Relaxed crystal structures

Sr3B2N4 (Pm-3m), relaxed in r2SCAN:
{"group": "Pm-3m", "cell": {"a": 7.635}, "sites": [["Sr", "1a", 0, 0, 0], ["Sr", "8g", 0.263, 0.263, 0.263], ["B", "3c", 0, 0.5, 0.5], ["B", "3d", 0.5, 0, 0], ["N", "6e", 0.325, 0, 0], ["N", "6f", 0.1753, 0.5, 0.5]]}

LaBN2 (P-1), relaxed in r2SCAN:
{"group": "P-1", "cell": {"a": 6.613, "b": 6.929, "c": 7.817, "alpha": 105.95, "beta": 90.6, "gamma": 115.89}, "sites": [["La", "2i", 0.0332, 0.2826, 0.0782], ["La", "2i", 0.0394, 0.2852, 0.5627], ["La", "2i", 0.4436, 0.1629, 0.7979], ["B", "2i", 0.2342, 0.0809, 0.2744], ["B", "2i", 0.3984, 0.7095, 0.8269], ["B", "2i", 0.3987, 0.7215, 0.5143], ["N", "2i", 0.0125, 0.0169, 0.7516], ["N", "2i", 0.2625, 0.5909, 0.3402], ["N", "2i", 0.2665, 0.5548, 0.9212], ["N", "2i", 0.2723, 0.7149, 0.6709], ["N", "2i", 0.3535, 0.1401, 0.4559], ["N", "2i", 0.356, 0.1314, 0.1218]]}

NaBa4B3N6 (Im-3m), relaxed in r2SCAN:
{"group": "Im-3m", "cell": {"a": 7.913}, "sites": [["Na", "2a", 0, 0, 0], ["Ba", "8c", 0.25, 0.25, 0.25], ["B", "6b", 0, 0.5, 0.5], ["N", "12e", 0.3297, 0, 0]]}

LiBa4B3N6 (Im-3m), relaxed in r2SCAN:
{"group": "Im-3m", "cell": {"a": 7.857}, "sites": [["Li", "2a", 0, 0, 0], ["Ba", "8c", 0.25, 0.25, 0.25], ["B", "6b", 0, 0.5, 0.5], ["N", "12e", 0.3283, 0, 0]]}

LiSr4B3N6 (Im-3m), relaxed in HSEsol:
{"group": "Im-3m", "cell": {"a": 7.375}, "sites": [["Li", "2a", 0, 0, 0], ["Sr", "8c", 0.25, 0.25, 0.25], ["B", "6b", 0, 0.5, 0.5], ["N", "12e", 0.3189, 0, 0]]}

LiCa4B3N6 (Im-3m), relaxed in r2SCAN:
{"group": "Im-3m", "cell": {"a": 7.085}, "sites": [["Li", "2a", 0, 0, 0], ["Ca", "8c", 0.25, 0.25, 0.25], ["B", "6b", 0, 0.5, 0.5], ["N", "12e", 0.312, 0, 0]]}

NaSr4B3N6 (Im-3m), relaxed in r2SCAN:
{"group": "Im-3m", "cell": {"a": 7.536}, "sites": [["Na", "2a", 0, 0, 0], ["Sr", "8c", 0.25, 0.25, 0.25], ["B", "6b", 0, 0.5, 0.5], ["N", "12e", 0.3222, 0, 0]]}

Li3BN2 (I41/amd), relaxed in r2SCAN:
{"group": "I4_1/amd", "origin": 2, "cell": {"a": 6.57, "c": 10.261}, "sites": [["Li", "8e", 0, 0.25, 0.0001], ["Li", "16g", 0.2752, 0.5252, 0.875], ["B", "8e", 0, 0.25, 0.2278], ["N", "16h", 0, 0.0464, 0.2233]]}
